Relaxed surfaces of ZrCoSi (Pnma)

Miller indices refer to the conventional cell with roughly a = 6.4 Å, b = 3.9 Å, c = 7.1 Å. A slab's termination, or an adsorbate's site, needn't be the most stable one. Unless it was free, the lattice is the bulk crystal's, which may come from another functional.

A (101) slab (12 Co, 12 Si and 12 Zr atoms, net moment 8.3 μB), relaxed in r2SCAN:
36
Lattice="3.8961 0 0 0 9.5587 0 0 0 27.564" pbc="T T F"
Si 0.974 9.422 7.605
Zr 2.922 1.927 7.683
Zr 0.974 6.592 7.654
Co 2.922 4.88 8.252
Si 0.974 3.763 8.378
Co 2.922 8.909 8.622
Co 0.974 1.449 9.367
Si 2.922 6.701 9.564
Co 0.974 5.516 10.06
Si 2.922 0.805 10.524
Zr 2.922 3.616 10.484
Zr 0.974 8.399 10.484
Zr 0.974 1.589 12.331
Si 0.974 4.392 12.27
Zr 2.922 6.353 12.343
Co 2.922 9.251 12.744
Si 0.974 8.086 13.264
Co 2.922 3.768 13.382
Co 0.974 5.791 14.182
Si 2.922 1.473 14.3
Co 0.974 0.307 14.82
Zr 0.974 3.205 15.221
Zr 2.922 7.97 15.233
Si 2.922 5.166 15.294
Si 0.974 8.754 17.04
Zr 2.922 1.16 17.08
Zr 0.974 5.943 17.08
Co 2.922 4.043 17.504
Si 0.974 2.858 17.999
Co 2.922 8.11 18.197
Co 0.974 0.65 18.942
Si 2.922 5.796 19.185
Co 0.974 4.678 19.312
Zr 2.922 2.967 19.91
Zr 0.974 7.631 19.881
Si 2.922 0.137 19.959

A (201) slab (16 Co, 16 Si and 16 Zr atoms, net moment 6.1 μB), relaxed in r2SCAN:
48
Lattice="3.8961 0 0 0 15.516 0 0 0 26.9306" pbc="T T F"
Si 0.974 1.726 7.637
Zr 2.922 3.7 8.226
Co 2.922 1.104 8.545
Zr 2.922 11.265 8.491
Si 2.922 14.08 8.485
Co 0.974 12.854 8.979
Si 0.974 5.21 9.496
Zr 0.974 8.211 9.581
Co 2.922 6.344 9.66
Co 0.974 2.729 9.764
Zr 0.974 15.411 9.913
Si 0.974 10.95 10.415
Si 2.922 1.773 10.699
Zr 2.922 12.883 11.116
Co 2.922 10.111 11.264
Zr 2.922 4.474 11.439
Si 2.922 7.697 11.461
Co 0.974 6.417 11.629
Co 2.922 0.031 12.406
Si 0.974 14.294 12.499
Zr 0.974 1.972 12.611
Co 0.974 11.777 12.673
Zr 0.974 9 12.872
Si 0.974 4.674 13.395
Si 2.922 10.842 13.535
Zr 2.922 6.516 14.059
Co 2.922 3.739 14.258
Zr 2.922 13.544 14.32
Si 2.922 1.222 14.432
Co 0.974 15.485 14.524
Co 2.922 9.099 15.302
Si 0.974 7.819 15.469
Zr 0.974 11.042 15.492
Co 0.974 5.405 15.666
Zr 0.974 2.633 15.815
Si 0.974 13.743 16.231
Si 2.922 4.566 16.516
Zr 2.922 0.105 17.018
Co 2.922 12.787 17.166
Zr 2.922 7.305 17.349
Co 0.974 9.172 17.271
Si 2.922 10.306 17.434
Co 2.922 2.662 17.952
Si 0.974 1.436 18.446
Zr 0.974 4.251 18.44
Co 0.974 14.412 18.385
Zr 0.974 11.816 18.705
Si 2.922 13.79 19.293

A (112) slab (20 Co, 20 Si and 20 Zr atoms, net moment 13.5 μB), relaxed in r2SCAN:
60
Lattice="7.5336 0 0 -3.5037 9.7094 0 0 0 25.9931" pbc="T T F"
Si 2.316 5.082 7.607
Si -0.511 7.647 7.738
Co 0.898 9.477 7.737
Zr 6.205 1.857 7.904
Zr 4.47 6.639 7.875
Co 1.76 2.969 8.231
Co 4.317 4 8.269
Zr 1.502 0.136 8.549
Zr -0.281 4.976 8.52
Si 2.996 8.911 8.544
Si 3.655 1.827 8.717
Co 1.542 7.039 8.695
Si 0.284 2.71 9.94
Co -1.076 7.229 9.973
Si 5.088 5.396 10.191
Zr 0.787 9.282 10.249
Zr 2.476 4.412 10.284
Co 7.219 0.553 10.508
Co 2.314 1.693 10.645
Zr 5.243 2.709 10.883
Zr 3.529 7.569 10.912
Si 0.935 6.623 10.958
Co -0.432 4.752 11.201
Si -1.819 9.237 11.203
Si 5.836 0.469 12.389
Co 4.454 4.943 12.358
Si 3.082 3.079 12.584
Zr 0.491 2.134 12.652
Zr -1.235 6.986 12.67
Co 1.705 7.985 12.912
Co -3.194 9.144 13.081
Zr 3.25 0.433 13.324
Zr 1.524 5.285 13.341
Si -1.067 4.34 13.409
Co 5.095 2.476 13.635
Si 3.712 6.95 13.605
Co 2.447 2.667 14.792
Si 0.33 7.891 14.79
Si 1.08 0.796 15.035
Zr 4.306 4.709 15.11
Zr 2.516 9.559 15.081
Co -0.299 5.726 15.349
Co 2.329 6.866 15.485
Zr -0.461 3.006 15.709
Zr -2.275 7.847 15.744
Si 4.461 2.023 15.803
Co 3.091 0.19 16.02
Si 1.73 4.709 16.053
Co 0.473 0.379 17.299
Si -1.64 5.592 17.276
Zr 0.513 7.283 17.444
Si 3.049 8.217 17.449
Zr 2.296 2.443 17.473
Co 5.231 3.419 17.724
Co 0.255 4.45 17.762
Zr 5.079 0.779 18.118
Zr 3.344 5.562 18.089
Co -2.387 7.651 18.256
Si -0.978 9.482 18.255
Si -0.301 2.337 18.386

A (210) slab (20 Co, 20 Si and 20 Zr atoms, net moment 17.9 μB), relaxed in r2SCAN:
60
Lattice="7.0564 0 0 0 10.1141 0 0 0 26.5296" pbc="T T F"
Si 6.285 2.411 7.514
Si 4.3 7.468 7.514
Zr 4.955 4.849 7.772
Zr 5.63 9.906 7.772
Co 4.071 1.952 8.277
Co 6.514 7.009 8.277
Co 0.449 4.128 8.559
Co 3.079 9.185 8.559
Zr 1.461 1.348 8.898
Zr 2.067 6.405 8.898
Si 2.806 3.739 9.038
Si 0.722 8.796 9.038
Si 4.257 0.427 10.005
Si 6.328 5.484 10.005
Zr 5.676 2.793 10.2
Zr 4.908 7.85 10.2
Co 4.003 4.92 10.675
Co 6.581 9.977 10.675
Co 3.058 2.193 10.925
Co 0.47 7.25 10.925
Zr 1.401 4.302 11.373
Zr 2.127 9.359 11.373
Si 0.739 1.627 11.565
Si 2.789 6.684 11.565
Si 4.272 3.429 12.484
Si 6.313 8.486 12.484
Zr 4.912 0.75 12.661
Zr 5.673 5.807 12.661
Co 6.6 2.855 13.147
Co 3.985 7.912 13.147
Co 0.457 0.147 13.383
Co 3.071 5.204 13.383
Zr 2.145 2.252 13.869
Zr 1.384 7.309 13.869
Si 0.744 4.63 14.046
Si 2.785 9.687 14.046
Si 6.317 1.375 14.965
Si 4.267 6.432 14.965
Zr 4.93 3.756 15.157
Zr 5.655 8.813 15.157
Co 3.998 0.809 15.604
Co 6.587 5.866 15.604
Co 0.475 3.138 15.855
Co 3.053 8.195 15.855
Zr 1.38 0.209 16.329
Zr 2.148 5.266 16.329
Si 2.8 2.575 16.524
Si 0.728 7.632 16.524
Si 6.334 4.32 17.492
Si 4.25 9.377 17.492
Zr 5.595 1.654 17.632
Zr 4.99 6.711 17.632
Co 3.978 3.93 17.971
Co 6.607 8.987 17.971
Co 2.986 1.05 18.253
Co 0.542 6.107 18.253
Zr 1.427 3.21 18.757
Zr 2.101 8.267 18.757
Si 0.772 0.59 19.015
Si 2.757 5.648 19.015

A (101) slab (8 Co, 8 Si and 8 Zr atoms), relaxed in RPBE:
24
Lattice="3.8788 0 0 0 9.69 0 0 0 22.9275" pbc="T T F"
Si 0.97 9.615 7.568
Zr 2.909 2.022 7.669
Zr 0.97 6.74 7.681
Co 2.909 5.034 8.282
Si 0.97 3.863 8.394
Co 2.909 9.131 8.645
Co 0.97 1.461 9.35
Si 2.909 6.876 9.611
Co 0.97 5.625 10.106
Zr 2.909 3.628 10.541
Si 2.909 0.852 10.6
Zr 0.97 8.56 10.582
Si 0.97 4.466 12.328
Zr 2.909 6.448 12.345
Zr 0.97 1.69 12.387
Co 2.909 9.383 12.821
Si 0.97 8.132 13.317
Co 2.909 3.857 13.578
Co 0.97 5.877 14.282
Si 2.909 1.454 14.534
Co 0.97 0.283 14.645
Zr 2.909 8.268 15.246
Zr 0.97 3.296 15.258
Si 2.909 5.393 15.359

A (101) slab with N added as an adsorbate (16 Co, 1 N, 16 Si and 16 Zr atoms), relaxed in RPBE with the first 24 atoms held:
49
Lattice="7.7576 0 0 0 9.69 0 0 0 22.9275" pbc="T T F"
Si 0.97 9.615 6.318
Si 4.849 9.615 6.318
Zr 2.909 2.022 6.419
Zr 6.788 2.022 6.419
Zr 0.97 6.74 6.431
Zr 4.849 6.74 6.431
Co 2.909 5.034 7.032
Co 6.788 5.034 7.032
Si 0.97 3.863 7.144
Si 4.849 3.863 7.144
Co 2.909 9.131 7.395
Co 6.788 9.131 7.395
Co 0.97 1.461 8.1
Co 4.849 1.461 8.1
Si 2.909 6.876 8.361
Si 6.788 6.876 8.361
Co 0.97 5.625 8.856
Co 4.849 5.625 8.856
Si 2.909 0.852 9.35
Si 6.788 0.852 9.35
Zr 2.909 3.628 9.291
Zr 6.788 3.628 9.291
Zr 0.97 8.56 9.332
Zr 4.849 8.56 9.332
Zr 0.97 1.701 11.11
Zr 4.849 1.694 11.114
Si 0.97 4.48 11.073
Si 4.848 4.476 11.065
Zr 2.909 6.463 11.108
Zr 6.788 6.463 11.108
Co 2.912 9.377 11.576
Co 6.785 9.376 11.575
Si 0.97 8.192 11.99
Si 4.848 8.164 12.207
Co 2.907 3.831 12.31
Co 6.789 3.831 12.31
Co 4.848 5.839 13.012
Co 0.97 5.89 13.041
Si 2.923 1.466 13.185
Si 6.774 1.466 13.185
Co 0.97 0.387 13.433
Co 4.849 0.368 13.424
Zr 0.969 3.301 13.974
Zr 4.849 3.279 13.999
Si 2.92 5.341 14.105
Si 6.777 5.342 14.105
Zr 2.688 8.159 14.158
Zr 7.008 8.159 14.157
N 0.969 8.827 14.976

A (101) slab with N added as an adsorbate (16 Co, 1 N, 16 Si and 16 Zr atoms), relaxed in RPBE with the first 24 atoms held:
49
Lattice="7.7576 0 0 0 9.69 0 0 0 22.9275" pbc="T T F"
Si 0.97 9.615 6.318
Si 4.849 9.615 6.318
Zr 2.909 2.022 6.419
Zr 6.788 2.022 6.419
Zr 0.97 6.74 6.431
Zr 4.849 6.74 6.431
Co 2.909 5.034 7.032
Co 6.788 5.034 7.032
Si 0.97 3.863 7.144
Si 4.849 3.863 7.144
Co 2.909 9.131 7.395
Co 6.788 9.131 7.395
Co 0.97 1.461 8.1
Co 4.849 1.461 8.1
Si 2.909 6.876 8.361
Si 6.788 6.876 8.361
Co 0.97 5.625 8.856
Co 4.849 5.625 8.856
Si 2.909 0.852 9.35
Si 6.788 0.852 9.35
Zr 2.909 3.628 9.291
Zr 6.788 3.628 9.291
Zr 0.97 8.56 9.332
Zr 4.849 8.56 9.332
Zr 1.006 1.699 11.138
Zr 4.812 1.699 11.138
Si 0.988 4.462 11.104
Si 4.83 4.462 11.104
Zr 2.909 6.448 11.104
Zr 6.788 6.441 11.073
Co 6.788 9.372 11.543
Co 2.909 9.37 11.575
Si 0.967 8.123 12.076
Si 4.852 8.123 12.076
Co 6.788 3.849 12.209
Co 2.909 3.831 12.366
Co 0.939 5.851 13.034
Co 4.879 5.851 13.034
Si 6.788 1.405 13.145
Si 2.909 1.52 13.301
Co 0.978 0.3 13.39
Co 4.84 0.3 13.39
Si 2.909 5.418 14.049
Zr 6.788 8.241 13.993
Zr 2.909 8.288 14.007
Zr 0.736 3.316 14.176
Zr 5.082 3.316 14.176
Si 6.788 5.471 14.235
N 6.788 3.955 15.241
